Relaxed point defects in Mn3Hf2N5 (R-3m)

Each is one defect in a periodic cell, named by the atoms that it adds and removes. Nearby atoms may have rearranged, and its site needn't be the most stable one. Unless it was free, the lattice is the bulk crystal's, which may come from another functional.

One N vacancy (Hf16Mn24N39), relaxed in r2SCAN:
79
Lattice="0 1.6093 -12.6337 -6.4058 7.0682 -12.5421 0 14.1365 -25.0843" pbc="T T T"
Mn -4.818 20.253 -42.847
N -4.799 18.496 -41.442
N -3.201 17.55 -39.078
Mn -4.809 18.475 -37.672
N -4.803 16.668 -36.31
N -1.599 16.674 -36.312
Hf -4.798 14.82 -35.154
Hf -1.6 14.82 -35.148
Hf -3.206 17.552 -35.105
N -3.199 15.72 -33.94
N -4.799 18.454 -33.902
Mn -3.222 13.965 -32.546
Mn 0 13.971 -32.539
Mn -4.818 16.698 -32.498
N -4.819 14.91 -31.406
N -1.587 14.973 -31.396
Mn -4.728 13.234 -30.252
Mn -1.588 13.184 -30.304
Mn -3.184 15.917 -30.256
N -4.821 11.437 -28.938
N -1.606 11.428 -28.9
N -3.207 14.162 -28.863
N 0 14.163 -28.869
Hf -3.2 12.33 -27.697
Hf 0 12.328 -27.708
Hf -4.806 15.062 -27.654
Hf -1.607 15.062 -27.648
N -3.205 10.482 -26.536
N 0 10.483 -26.533
N -4.807 13.208 -26.491
N -1.603 13.214 -26.492
Mn -4.812 11.407 -25.13
Mn -1.597 11.407 -25.13
Mn -3.203 14.136 -25.084
N -4.807 9.606 -23.77
N -1.603 9.6 -23.768
N -3.205 12.332 -23.725
N 0 12.331 -23.727
Hf -4.806 7.752 -22.606
Hf -1.607 7.752 -22.612
Hf -3.2 10.484 -22.563
Hf 0 10.487 -22.552
N -3.207 8.652 -21.397
N 0 8.651 -21.391
N -1.606 11.386 -21.36
N -4.821 11.377 -21.322
Mn 0 6.999 -20.057
Mn -3.184 6.897 -20.004
Mn -4.728 9.58 -20.008
Mn -1.588 9.63 -19.956
N -1.587 7.841 -18.864
N -4.819 7.905 -18.854
N -3.257 10.602 -18.813
N 0 10.602 -18.813
Mn -1.678 6.166 -17.71
Mn -3.222 8.849 -17.714
Mn 0 8.843 -17.721
N -1.585 4.369 -16.396
N -3.199 7.094 -16.321
N 0 7.086 -16.339
Hf -3.206 5.262 -15.155
Hf 0 5.26 -15.181
Hf -4.798 7.994 -15.106
Hf -1.6 7.994 -15.112
N 0 3.414 -13.998
N -4.803 6.146 -13.95
N -1.599 6.14 -13.948
Mn 0 1.62 -12.628
Mn -1.593 4.339 -12.588
Mn -3.203 7.068 -12.542
Mn 0 7.057 -12.548
N -3.201 5.264 -11.182
N 0 5.264 -11.178
Hf 0 3.417 -9.995
N 0 1.591 -8.837
N -1.585 4.308 -8.78
Mn -1.678 2.511 -7.466
N -3.149 3.534 -6.271
Mn 0 1.679 -5.119
